Relaxed point defects in SrNdSbS4 (Pnma)

Each is one defect in a periodic cell, named by the atoms that it adds and removes. Nearby atoms may have rearranged, and its site needn't be the most stable one. Unless it was free, the lattice is the bulk crystal's, which may come from another functional.

Sr in place of one Nd atom (Nd11S48Sb12Sr13, charge -1), relaxed in r2SCAN+rVV10:
84
Lattice="11.5838 0 0 0 12.2156 0 0 0 14.5269" pbc="T T T"
S 2.042 3.043 0.088
S 2.055 7.126 0.091
S 2.041 11.209 0.085
S 5.185 3.057 1.331
S 5.187 7.125 1.327
S 5.184 11.193 1.33
Nd 7.099 1.015 1.407
Nd 7.109 5.093 1.401
Nd 7.107 9.155 1.401
Sb 10.791 3.034 1.581
Sb 10.799 7.123 1.579
Sb 10.788 11.21 1.576
Sr 3.103 1.017 2.203
Sr 3.105 5.094 2.174
Sr 3.102 9.155 2.172
S 8.599 3.055 2.832
S 8.617 7.125 2.837
S 8.6 11.193 2.831
S 0.097 1.022 2.997
S 0.127 5.083 3.016
S 0.125 9.166 3.016
S 5.925 1.018 4.209
S 5.937 5.118 4.209
S 5.939 9.139 4.21
S 2.829 3.095 4.386
S 2.801 7.126 4.416
S 2.831 11.155 4.385
Sr 8.912 1.016 5.086
Sr 8.876 5.091 5.098
Sr 8.879 9.158 5.099
Sb 5.006 7.122 5.644
Sb 4.999 11.189 5.648
Sb 4.992 3.058 5.658
Sr 1.336 1.018 5.848
Nd 1.29 5.069 5.848
Nd 1.291 9.185 5.85
S 10.912 3.103 5.936
S 10.976 7.127 5.914
S 10.913 11.15 5.935
S 7.789 3.021 7.202
S 7.833 7.123 7.18
S 7.789 11.225 7.202
S 3.755 5.079 7.343
S 3.753 9.177 7.346
S 3.92 1.029 7.422
S 0.618 5.09 8.61
S 0.617 9.16 8.61
S 0.613 1.018 8.672
Nd 10.279 3.039 8.674
Nd 10.28 7.126 8.663
Nd 10.28 11.212 8.673
Sb 6.557 1.02 8.835
Sb 6.574 5.076 8.868
Sb 6.57 9.178 8.867
Sr 2.703 3.048 9.428
Sr 2.699 7.129 9.427
Sr 2.703 11.208 9.425
S 8.792 1.019 10.125
S 8.778 5.092 10.104
S 8.776 9.161 10.101
S 5.663 3.074 10.323
S 5.66 7.124 10.307
S 5.661 11.176 10.322
S 11.457 3.073 11.508
S 11.458 7.124 11.492
S 11.458 11.178 11.508
S 2.987 1.018 11.683
S 2.973 5.092 11.682
S 2.974 9.163 11.68
Sr 8.475 3.054 12.333
Sr 8.476 7.128 12.338
Sr 8.474 11.201 12.331
Sb 0.795 1.015 12.93
Sb 0.784 5.086 12.938
Sb 0.786 9.161 12.936
Nd 4.476 3.06 13.116
Nd 4.477 7.129 13.111
Nd 4.478 11.195 13.116
S 6.392 1.02 13.187
S 6.395 5.093 13.186
S 6.397 9.162 13.186
S 9.531 1.015 14.423
S 9.529 5.11 14.415
S 9.531 9.151 14.42

Sr in place of one Sb atom (Nd12S48Sb11Sr13, charge -1), relaxed in r2SCAN+rVV10:
84
Lattice="11.5838 0 0 0 12.2156 0 0 0 14.5269" pbc="T T T"
S 2.07 7.124 0.144
S 2.037 3.082 0.165
S 2.038 11.154 0.154
S 5.2 3.039 1.334
S 5.2 11.208 1.332
Nd 7.124 1.016 1.403
Nd 7.103 5.081 1.409
S 5.207 7.121 1.355
Nd 7.102 9.16 1.409
Sb 10.814 3.08 1.617
Sb 10.806 7.123 1.572
Sb 10.812 11.166 1.621
Sr 3.11 1.015 2.177
Sr 3.1 5.083 2.157
Sr 3.102 9.159 2.154
S 8.613 7.122 2.838
S 8.606 3.05 2.856
S 8.606 11.196 2.854
S 0.129 1.015 3.047
S 0.121 9.15 3.05
S 0.121 5.101 3.05
S 5.926 1.018 4.227
S 5.924 5.089 4.23
S 5.922 9.163 4.229
S 2.812 3.046 4.422
S 2.815 7.125 4.41
S 2.815 11.2 4.418
Sr 8.897 1.013 5.099
Sr 8.897 5.085 5.08
Sr 8.896 9.158 5.081
Sb 5.003 3.05 5.673
Sb 5.003 7.123 5.667
Sb 5.003 11.197 5.673
Nd 1.32 5.091 5.846
Nd 1.321 9.16 5.847
Nd 1.316 1.014 5.869
S 10.984 3.052 5.928
S 10.983 7.127 5.898
S 10.983 11.195 5.93
S 7.848 7.12 7.13
S 7.838 3.036 7.176
S 7.839 11.203 7.178
S 3.751 5.084 7.339
S 3.751 9.171 7.342
S 3.762 1.021 7.351
S 0.607 1.017 8.623
S 0.628 5.102 8.57
Nd 10.28 7.119 8.641
S 0.626 9.141 8.574
Nd 10.282 3.075 8.689
Nd 10.285 11.174 8.69
Sb 6.572 5.096 8.839
Sb 6.571 9.148 8.842
Sb 6.596 1.015 8.869
Sr 2.698 7.124 9.432
Sr 2.698 3.038 9.486
Sr 2.697 11.217 9.484
S 8.791 1.016 10.119
S 8.748 5.119 10.077
S 8.753 9.126 10.073
S 5.709 3.091 10.292
S 5.655 7.12 10.294
S 5.708 11.152 10.292
S 11.369 3.241 11.439
S 11.374 11.007 11.441
S 11.44 7.123 11.464
S 3.145 1.018 11.618
S 2.979 5.101 11.682
S 2.978 9.149 11.676
Sr 8.463 3.082 12.329
Sr 8.464 7.126 12.337
Sr 8.468 11.166 12.327
Sb 0.74 5.095 12.876
Sb 0.754 9.164 12.891
Sr 0.672 1.017 13.09
Nd 4.457 3.026 13.105
Nd 4.456 7.129 13.144
Nd 4.457 11.222 13.101
S 6.435 1.015 13.199
S 6.388 5.094 13.192
S 6.391 9.159 13.192
S 9.572 1.02 14.434
S 9.543 5.095 14.444
S 9.542 9.155 14.446

Nd in place of one S atom (Nd13S47Sb12Sr12, charge +1), relaxed in r2SCAN+rVV10:
84
Lattice="11.5838 0 0 0 12.2156 0 0 0 14.5269" pbc="T T T"
S 2.004 2.954 0.082
S 2.01 11.3 0.082
S 2.006 7.124 0.254
S 5.137 3.075 1.328
S 5.139 11.169 1.33
Nd 7.025 1.012 1.354
Nd 7.065 5.096 1.445
Nd 7.065 9.147 1.444
S 5.143 7.122 1.453
Sb 10.748 3.019 1.586
Sb 10.792 7.129 1.639
Sb 10.755 11.243 1.59
Sr 3.036 1.015 2.187
Sr 3.036 5.077 2.212
Sr 3.037 9.169 2.212
S 8.558 3.022 2.832
S 8.561 11.22 2.831
S 8.564 7.122 2.872
S 0.072 1.013 3.083
S 0.057 5.046 3.086
S 0.057 9.2 3.085
S 5.624 1.017 3.895
S 5.899 5.029 4.211
S 5.897 9.22 4.209
S 2.742 7.123 4.411
S 2.74 3.035 4.459
S 2.739 11.211 4.458
Sr 9.132 1.013 4.949
Sr 8.95 5.075 5.023
Sr 8.95 9.167 5.021
Sb 5.033 3.061 5.434
Sb 5.03 11.184 5.436
Sb 4.826 7.124 5.801
Nd 1.273 5.111 5.884
Nd 1.274 9.138 5.883
S 11.065 3.009 6.033
S 10.913 7.124 5.959
S 11.062 11.237 6.033
Nd 1.408 1.016 6.093
S 8 3.131 7.077
S 7.993 11.1 7.084
Sb 6.59 1.013 7.223
S 7.767 7.12 7.219
S 3.75 5.207 7.322
S 3.753 9.047 7.318
S 3.72 1.02 7.867
S 0.574 5.135 8.616
S 0.576 9.107 8.615
Nd 10.215 7.122 8.71
S 0.576 1.013 8.802
Nd 10.259 3.037 8.793
Nd 10.26 11.202 8.792
Sb 6.543 5.195 8.854
Sb 6.546 9.052 8.851
Sr 2.659 7.126 9.498
Sr 2.484 3.157 9.619
Sr 2.483 11.092 9.617
Nd 5.989 1.018 10.133
S 8.706 5.09 10.151
S 8.705 9.153 10.151
S 8.759 1.012 10.261
S 5.661 7.119 10.284
S 5.282 3.556 10.449
S 5.282 10.693 10.445
S 11.501 3.199 11.511
S 11.497 11.053 11.512
S 11.366 7.127 11.551
S 2.868 5.183 11.825
S 2.867 9.069 11.826
Sr 8.434 7.122 12.407
Sr 8.625 3.083 12.459
Sr 8.625 11.16 12.461
Sb 1.206 1.025 12.914
S 6.266 1.018 13.023
Sb 0.66 5.136 12.99
Sb 0.659 9.123 12.99
Nd 4.425 3.168 13.188
Nd 4.428 11.084 13.187
S 6.383 5.126 13.259
Nd 4.418 7.126 13.267
S 6.382 9.124 13.256
S 9.446 1.016 14.492
S 9.505 5.112 14.511
S 9.502 9.119 14.51

Nd in place of one S atom (Nd13S47Sb12Sr12, charge +3), relaxed in r2SCAN+rVV10:
84
Lattice="11.5838 0 0 0 12.2156 0 0 0 14.5269" pbc="T T T"
S 2.134 7.117 0.11
S 2.151 2.905 0.287
S 2.152 11.348 0.275
S 5.262 3.041 1.243
S 5.259 11.207 1.232
Nd 7.202 1.013 1.287
Nd 7.128 5.115 1.344
S 5.223 7.14 1.302
Nd 7.137 9.148 1.326
Sb 10.795 7.138 1.522
Sb 10.796 3.24 1.614
Sb 10.81 11.031 1.616
Sr 3.24 5.09 2.293
Sr 3.216 9.152 2.269
Sr 3.364 1.014 2.353
S 8.604 3.06 2.777
S 8.633 7.134 2.78
S 8.616 11.183 2.771
S 0.165 1.01 2.889
S 0.166 5.118 3.01
S 0.162 9.133 3.011
S 5.911 5.141 4.149
S 5.938 0.99 4.175
S 5.899 9.193 4.174
S 2.83 7.126 4.419
S 2.859 3.009 4.506
S 2.851 11.217 4.475
Sr 8.854 0.997 5.003
Sr 8.858 5.115 4.999
Sr 8.863 9.135 5.02
Nd 1.145 1.017 5.543
Sb 5.075 7.085 5.617
Sb 5.14 2.971 5.722
Sb 5.133 11.177 5.656
S 10.908 3.079 5.822
Nd 1.336 5.088 5.814
S 10.981 7.122 5.821
Nd 1.336 9.155 5.825
S 10.928 11.168 5.815
S 7.74 2.937 7.074
S 7.831 7.088 7.051
S 7.753 11.238 7.062
S 3.817 5.108 7.285
S 3.795 9.168 7.305
S 0.948 1.02 8.399
Sb 6.328 1.153 8.519
Nd 10.228 3.154 8.513
S 0.65 5.112 8.517
Nd 10.274 7.123 8.52
S 0.638 9.126 8.524
Nd 10.211 11.085 8.501
Sb 6.535 5.215 8.77
Sb 6.516 9.192 8.777
Sr 2.878 3.218 9.371
Sr 2.737 7.126 9.384
Sr 2.849 11.02 9.398
S 8.75 9.117 9.95
S 9.179 1.013 10.039
S 8.758 5.136 9.952
S 5.723 3.115 10.219
S 5.679 7.137 10.247
S 5.703 11.148 10.223
Nd 0.209 1.016 11.042
S 11.34 3.58 11.383
S 11.347 10.667 11.385
S 11.541 7.121 11.544
S 3.023 1.017 11.58
S 3.011 5.095 11.712
S 3.007 9.14 11.724
Sr 8.498 3.103 12.192
Sr 8.492 7.126 12.248
Sr 8.495 11.147 12.186
Nd 4.577 3.018 13.013
Sb 0.83 5.235 12.974
Sb 0.825 9.006 12.979
Nd 4.581 11.222 13.003
S 6.549 1.018 13.087
S 6.452 5.08 13.113
Nd 4.544 7.119 13.098
S 6.456 9.161 13.107
Sb 0.977 1.022 13.905
S 9.8 1.013 14.235
S 9.575 5.121 14.415
S 9.581 9.112 14.403

Nd in place of one S atom (Nd13S47Sb12Sr12, charge +5), loosely relaxed in r2SCAN+rVV10:
84
Lattice="11.5838 0 0 0 12.2156 0 0 0 14.5269" pbc="T T T"
S 2.077 7.123 0.077
S 2.081 2.891 0.253
S 2.081 11.361 0.25
S 5.21 3.032 1.231
S 5.21 11.217 1.227
Nd 7.168 1.015 1.314
Nd 7.104 5.081 1.338
Nd 7.104 9.168 1.336
S 5.203 7.126 1.378
Sb 10.739 7.129 1.533
Sb 10.785 3.258 1.628
Sb 10.786 11 1.626
Sr 3.167 5.078 2.232
Sr 3.164 9.169 2.229
Sr 3.308 1.016 2.309
S 8.595 3.06 2.779
S 8.559 7.125 2.797
S 8.597 11.189 2.779
S 0.149 1.017 2.863
S 0.135 5.137 3.025
S 0.133 9.117 3.024
S 5.939 1.022 4.13
S 5.9 4.905 4.236
S 5.897 9.349 4.234
S 2.812 7.125 4.38
S 2.864 3.03 4.488
S 2.865 11.221 4.487
Sr 8.854 1.017 5.014
Sr 8.873 5.108 5.01
Sr 8.873 9.139 5.01
Nd 1.099 1.018 5.478
Sb 5.135 3.048 5.611
Sb 5.135 11.213 5.606
S 10.943 3.097 5.793
Nd 1.318 5.114 5.802
Sb 4.924 7.129 5.755
S 10.951 7.125 5.85
Nd 1.316 9.136 5.8
S 10.942 11.156 5.79
S 7.832 3.061 7.085
S 7.804 7.126 7.117
S 7.832 11.19 7.087
S 3.826 5.235 7.267
S 3.825 9.017 7.265
S 0.989 1.013 8.347
Nd 10.27 3.193 8.473
S 0.69 5.117 8.514
S 0.693 9.132 8.514
Nd 10.271 11.052 8.471
Nd 10.31 7.126 8.559
Sb 6.687 1.004 8.792
Sb 6.62 5.154 8.765
Sb 6.622 9.071 8.759
Sr 2.919 3.266 9.375
Sr 2.737 7.127 9.448
Sr 2.927 10.989 9.367
S 8.983 1.016 9.95
S 8.797 5.132 9.971
S 8.795 9.116 9.972
S 5.805 3.023 10.235
S 5.806 11.222 10.235
S 5.723 7.12 10.265
Nd 0.325 1.015 10.993
S 11.307 3.533 11.353
S 11.298 10.712 11.352
S 3.051 1.019 11.48
S 11.54 7.124 11.521
S 3.018 5.095 11.72
S 3.017 9.164 11.72
Sr 8.498 3.132 12.237
Sr 8.494 11.123 12.237
Sr 8.467 7.126 12.257
Nd 4.567 3.006 13.016
Sb 0.813 5.226 12.956
Sb 0.809 9.026 12.951
Nd 4.564 11.252 13.015
S 6.569 1.022 13.115
S 6.427 5.08 13.128
Nd 4.538 7.128 13.123
S 6.428 9.176 13.125
Sb 0.848 1.02 13.894
S 9.823 1.018 14.235
S 9.564 5.132 14.418
S 9.565 9.116 14.418

Nd in place of one S atom (Nd13S47Sb12Sr12, charge -1), loosely relaxed in r2SCAN+rVV10:
84
Lattice="11.5838 0 0 0 12.2156 0 0 0 14.5269" pbc="T T T"
S 2.035 2.989 0.113
S 2.086 11.331 0.095
S 2.102 7.121 0.186
S 5.187 7.095 1.238
Nd 7.124 9.125 1.25
S 5.21 11.19 1.284
Nd 7.118 0.995 1.382
S 5.184 3.006 1.385
Nd 7.087 5.085 1.406
Sb 10.86 7.061 1.522
Sb 10.835 11.215 1.469
Sb 10.753 3.074 1.577
Sr 3.141 5.098 2.237
Sr 3.095 9.194 2.22
Sr 3.132 0.954 2.284
S 8.646 7.093 2.71
S 8.665 11.161 2.68
S 8.573 3.042 2.849
S 0.066 0.966 2.966
S 0.105 5.11 3
S 0.162 9.184 2.968
S 5.675 8.863 3.724
S 5.917 5.161 4.135
S 2.621 3.06 4.305
S 5.988 0.601 4.436
S 2.759 7.116 4.462
Sr 9.313 9.045 4.732
S 2.817 11.271 4.701
Sr 8.848 1.022 5.098
Sr 8.795 5.123 5.086
Sb 6.619 10.552 5.294
Sb 5.119 7.019 5.424
Nd 1.175 1.07 5.684
Nd 1.3 5.044 5.848
S 11.055 7.092 5.894
Nd 1.34 9.237 5.921
S 10.841 3.1 5.958
S 10.842 11.203 5.985
Sb 4.483 2.653 6.176
S 7.869 7.304 6.963
Nd 4.56 11.779 7.015
S 3.751 4.863 7.341
S 7.819 3.119 7.351
S 7.692 11.824 7.527
S 3.56 9.273 7.652
S 0.882 1.004 8.472
S 0.588 5.163 8.605
Nd 10.163 7.17 8.575
S 0.457 9.151 8.632
Nd 10.335 3.056 8.758
Sb 6.536 5.202 8.796
Nd 10.218 11.295 8.753
Sb 6.438 1.477 8.855
Sb 6.398 9.241 8.912
Sr 2.634 3.161 9.54
Sr 2.576 7.159 9.531
Sr 2.314 11.062 9.845
S 8.743 5.173 10.072
S 8.665 9.227 10.071
S 5.321 11.21 10.121
S 9.239 1.09 10.343
S 5.586 7.251 10.262
S 5.498 3.537 10.361
S 11.548 3.214 11.536
S 11.458 7.164 11.532
S 11.477 11.102 11.579
S 2.993 1.094 11.713
S 2.952 5.152 11.774
S 2.928 9.111 11.835
Sr 8.524 3.1 12.315
Sr 8.476 7.168 12.3
Sr 8.541 11.265 12.329
Sb 0.847 1.144 13.043
Sb 0.773 5.176 13.005
Sb 0.71 9.144 13.038
S 6.417 1.061 13.119
Nd 4.491 7.145 13.129
S 6.395 9.217 13.069
Nd 4.487 11.234 13.088
Nd 4.507 3.103 13.155
S 6.438 5.124 13.197
S 9.545 9.147 14.318
S 9.553 1.081 14.43
S 9.544 5.067 14.439

Nd in place of one S atom (Nd13S47Sb12Sr12, charge -3), loosely relaxed in r2SCAN+rVV10:
84
Lattice="11.5838 0 0 0 12.2156 0 0 0 14.5269" pbc="T T T"
S 9.606 1.01 0.016
S 9.521 5.067 0.001
S 9.517 9.157 -0.001
S 1.887 3.216 0.329
S 2.036 7.125 0.329
S 1.903 11.024 0.314
Nd 7.109 1.017 1.39
S 5.161 3.041 1.383
S 5.169 11.205 1.382
Nd 7.081 5.07 1.459
S 5.188 7.12 1.471
Nd 7.08 9.167 1.458
Sb 10.872 3.033 1.557
Sb 10.858 11.244 1.561
Sb 10.874 7.135 1.658
Sr 2.975 1.013 2.076
Sr 3.07 5.093 2.247
Sr 3.073 9.15 2.248
S 8.574 3.027 2.856
S 8.585 7.121 2.86
S 8.576 11.215 2.854
S 0.091 1.01 3.111
S 0.058 5.104 3.127
S 0.059 9.144 3.126
S 5.634 1.016 3.961
S 5.878 5.028 4.249
S 5.876 9.221 4.247
S 2.722 3.028 4.448
S 2.724 11.214 4.447
S 2.763 7.122 4.453
Sr 9.022 1.013 4.992
Sr 8.91 5.075 5.038
Sr 8.911 9.163 5.039
Sb 4.992 3.021 5.494
Sb 4.99 11.224 5.494
Sb 4.849 7.121 5.829
Nd 1.251 5.104 5.876
S 10.93 7.124 5.939
Nd 1.253 9.138 5.878
Nd 1.285 1.014 5.992
S 10.986 3.048 6.016
S 10.986 11.193 6.019
S 7.956 3.05 7.096
S 7.848 7.116 7.096
S 7.957 11.194 7.098
S 3.688 5.219 7.333
S 3.691 9.031 7.333
Sb 6.45 1.015 7.419
S 3.568 1.019 7.632
S 0.528 5.13 8.588
S 0.528 9.115 8.594
S 0.49 1.014 8.703
Nd 10.182 7.12 8.688
Nd 10.215 3.03 8.844
Sb 6.502 5.188 8.843
Sb 6.505 9.057 8.841
Nd 10.217 11.213 8.848
Sr 2.57 7.127 9.528
Sr 2.474 3.159 9.559
Sr 2.48 11.096 9.554
S 8.648 5.113 10.132
S 8.652 9.129 10.132
S 5.606 7.124 10.238
S 8.7 1.015 10.292
Nd 5.805 1.019 10.41
S 5.313 3.64 10.368
S 5.318 10.611 10.364
S 11.389 3.246 11.506
S 11.329 7.126 11.476
S 11.389 11.009 11.514
Sb 2.866 1.02 11.826
S 2.854 5.204 11.812
S 2.858 9.048 11.812
Sr 8.455 7.123 12.424
Sr 8.627 3.063 12.485
Sr 8.625 11.18 12.484
Sb 0.611 5.08 12.94
Sb 0.623 9.185 12.955
S 6.422 1.023 13.159
Nd 4.306 3.189 13.26
S 6.394 5.141 13.265
Nd 4.4 7.127 13.291
S 6.394 9.111 13.265
Nd 4.308 11.065 13.258

Nd in place of one S atom (Nd13S47Sb12Sr12, charge +4, atomic moments summing to 0.5 μB), loosely relaxed in r2SCAN+rVV10:
84
Lattice="11.5838 0 0 0 12.2156 0 0 0 14.5269" pbc="T T T"
S 2.122 7.12 0.116
S 2.152 2.897 0.269
S 2.154 11.352 0.267
S 5.257 3.035 1.233
S 5.261 11.212 1.232
Nd 7.214 1.015 1.271
Nd 7.138 5.083 1.329
Nd 7.139 9.157 1.33
S 5.237 7.122 1.362
Sb 10.78 7.134 1.533
Sb 10.806 3.232 1.595
Sb 10.811 11.036 1.6
Sr 3.363 1.014 2.344
Sr 3.209 5.082 2.26
Sr 3.21 9.162 2.257
S 8.624 3.053 2.766
S 8.6 7.121 2.791
S 8.623 11.19 2.763
S 0.175 1.012 2.875
S 0.161 5.116 3.006
S 0.16 9.134 3.004
S 5.945 1.022 4.145
S 5.894 4.977 4.213
S 5.889 9.288 4.207
S 2.82 7.124 4.403
S 2.853 3.024 4.497
S 2.856 11.224 4.491
Sr 8.85 1.004 5.003
Sr 8.865 5.101 5.004
Sr 8.856 9.138 5.011
Nd 1.111 1.015 5.522
Sb 5.148 3.058 5.621
Sb 5.144 11.179 5.633
Sb 4.958 7.123 5.748
S 10.919 3.084 5.804
Nd 1.311 5.106 5.804
S 10.953 7.127 5.825
Nd 1.314 9.146 5.803
S 10.925 11.162 5.8
S 7.766 2.974 7.08
S 7.807 7.089 7.076
S 7.772 11.212 7.069
S 3.805 5.214 7.283
S 3.807 9.069 7.282
S 0.96 1.018 8.395
Nd 10.23 3.165 8.489
S 0.659 5.115 8.509
Nd 10.282 7.121 8.531
S 0.656 9.129 8.507
Nd 10.224 11.081 8.484
Sb 6.377 1.103 8.616
Sb 6.574 5.211 8.77
Sb 6.561 9.165 8.784
Sr 2.866 3.236 9.398
Sr 2.714 7.128 9.441
Sr 2.853 11.012 9.41
S 9.121 1.016 9.996
S 8.773 5.135 9.963
S 8.771 9.119 9.96
S 5.738 3.069 10.226
S 5.728 11.178 10.225
S 5.693 7.137 10.259
Nd 0.166 1.014 11.034
S 11.352 3.582 11.363
S 11.357 10.661 11.366
S 11.548 7.122 11.542
S 2.997 1.013 11.578
S 3.022 5.099 11.728
S 3.018 9.144 11.734
Sr 8.504 3.105 12.203
Sr 8.505 11.142 12.201
Sr 8.49 7.125 12.254
Nd 4.582 3.009 13.017
Sb 0.826 5.235 12.975
Sb 0.823 9.01 12.98
Nd 4.583 11.229 13.015
S 6.549 1.014 13.081
S 6.449 5.079 13.115
Nd 4.549 7.121 13.124
S 6.454 9.163 13.119
Sb 1.01 1.017 13.86
S 9.802 1.013 14.211
S 9.582 5.122 14.406
S 9.583 9.11 14.405

Nd in place of one S atom (Nd13S47Sb12Sr12, charge -2, atomic moments summing to 0.5 μB), relaxed in r2SCAN+rVV10:
84
Lattice="11.5838 0 0 0 12.2156 0 0 0 14.5269" pbc="T T T"
S 9.562 1.009 0.005
S 9.519 5.067 0
S 9.518 9.159 0
S 1.915 3.2 0.272
S 2.025 7.126 0.317
S 1.93 11.041 0.261
Nd 7.091 1.015 1.39
S 5.163 3.05 1.392
S 5.169 11.195 1.392
Nd 7.082 5.081 1.462
S 5.177 7.121 1.47
Nd 7.081 9.158 1.461
Sb 10.84 3.032 1.566
Sb 10.869 7.135 1.65
Sb 10.832 11.24 1.569
Sr 2.974 1.014 2.085
Sr 3.055 5.093 2.242
Sr 3.059 9.151 2.243
S 8.575 3.026 2.855
S 8.586 7.121 2.865
S 8.578 11.216 2.854
S 0.083 1.012 3.11
S 0.054 5.093 3.116
S 0.055 9.154 3.117
S 5.636 1.018 3.957
S 5.876 5.034 4.25
S 5.876 9.215 4.248
S 2.722 3.028 4.448
S 2.724 11.215 4.448
S 2.755 7.122 4.45
Sr 9.033 1.013 4.992
Sr 8.91 5.077 5.043
Sr 8.91 9.163 5.044
Sb 4.989 3.034 5.49
Sb 4.989 11.215 5.488
Sb 4.846 7.123 5.82
Nd 1.248 5.106 5.874
S 10.913 7.124 5.947
Nd 1.25 9.137 5.876
Nd 1.297 1.014 6.004
S 10.992 3.044 6.017
S 10.992 11.198 6.019
S 7.961 3.067 7.101
S 7.815 7.117 7.139
S 7.96 11.179 7.1
S 3.693 5.208 7.332
S 3.695 9.042 7.334
Sb 6.473 1.016 7.387
S 3.592 1.019 7.674
S 0.524 5.134 8.59
S 0.524 9.11 8.594
S 0.497 1.013 8.709
Nd 10.179 7.12 8.705
Nd 10.225 3.032 8.835
Nd 10.226 11.21 8.836
Sb 6.508 5.187 8.852
Sb 6.508 9.057 8.852
Sr 2.475 3.182 9.533
Sr 2.571 7.126 9.528
Sr 2.479 11.07 9.529
S 8.656 5.101 10.146
S 8.657 9.14 10.145
S 5.609 7.123 10.245
S 8.676 1.013 10.284
Nd 5.838 1.018 10.359
S 5.3 3.621 10.393
S 5.305 10.63 10.39
S 11.43 3.197 11.513
S 11.338 7.125 11.477
S 11.432 11.058 11.517
Sb 2.788 1.018 11.843
S 2.86 5.2 11.813
S 2.864 9.052 11.812
Sr 8.468 7.122 12.428
Sr 8.636 3.063 12.483
Sr 8.636 11.18 12.483
Sb 0.622 5.069 12.945
Sb 0.633 9.195 12.956
S 6.361 1.023 13.131
Nd 4.328 3.215 13.283
S 6.397 5.146 13.268
Nd 4.398 7.127 13.288
S 6.398 9.105 13.267
Nd 4.333 11.04 13.279

Nd in place of one Sr atom (Nd13S48Sb12Sr11, charge +1), relaxed in r2SCAN+rVV10:
84
Lattice="11.5838 0 0 0 12.2156 0 0 0 14.5269" pbc="T T T"
S 2.041 7.128 0.086
S 2.082 2.903 0.189
S 2.075 11.327 0.181
S 5.188 7.122 1.343
Nd 7.16 1.02 1.396
S 5.158 3.003 1.36
Nd 7.101 5.073 1.428
Nd 7.098 9.169 1.429
S 5.157 11.249 1.356
Sb 10.818 3.053 1.571
Sb 10.785 7.11 1.593
Sb 10.81 11.164 1.573
Nd 3.165 1.018 2.202
Sr 3.092 5.1 2.17
Sr 3.095 9.147 2.169
S 8.632 3.035 2.849
S 8.592 7.121 2.839
S 8.622 11.213 2.847
S 0.262 1.02 2.978
S 0.124 5.094 3.028
S 0.125 9.152 3.027
S 5.839 1.019 4.142
S 5.899 5.09 4.211
S 5.898 9.169 4.209
S 2.795 3.03 4.372
S 2.793 7.127 4.41
S 2.796 11.224 4.368
Sr 8.832 1.015 5.115
Sr 8.87 5.088 5.089
Sr 8.869 9.161 5.086
Sb 4.99 3.063 5.654
Sb 4.984 7.132 5.657
Sb 4.99 11.201 5.655
Nd 1.285 5.09 5.838
Nd 1.287 9.169 5.837
Nd 1.29 1.018 5.851
S 10.955 3.046 5.91
S 10.961 7.13 5.912
S 10.954 11.208 5.912
S 7.801 3.052 7.174
S 7.818 7.127 7.177
S 7.799 11.191 7.174
S 3.747 1.021 7.333
S 3.745 5.067 7.309
S 3.745 9.188 7.312
S 0.601 1.019 8.606
S 0.607 5.096 8.595
S 0.604 9.152 8.597
Nd 10.267 3.055 8.665
Nd 10.261 7.119 8.653
Nd 10.267 11.202 8.665
Sb 6.569 1.019 8.877
Sb 6.581 5.092 8.871
Sb 6.582 9.159 8.872
Sr 2.69 3.056 9.437
Sr 2.708 7.126 9.419
Sr 2.69 11.203 9.433
S 8.775 1.022 10.107
S 8.774 5.094 10.114
S 8.781 9.156 10.108
S 5.662 3.057 10.315
S 5.66 7.123 10.32
S 5.661 11.193 10.313
S 11.462 3.084 11.491
S 11.462 7.127 11.528
S 11.466 11.169 11.49
S 2.99 1.02 11.672
S 2.972 5.092 11.7
S 2.97 9.164 11.693
Sr 8.487 3.058 12.349
Sr 8.49 11.198 12.342
Sr 8.455 7.128 12.358
Sb 0.796 1.021 12.933
Sb 0.77 5.12 12.918
Sb 0.783 9.153 12.931
Nd 4.479 3.042 13.121
Nd 4.482 7.133 13.13
Nd 4.477 11.209 13.116
S 6.414 1.018 13.188
S 6.389 5.076 13.215
S 6.395 9.181 13.216
S 9.589 1.021 14.421
S 9.534 5.091 14.446
S 9.537 9.178 14.451
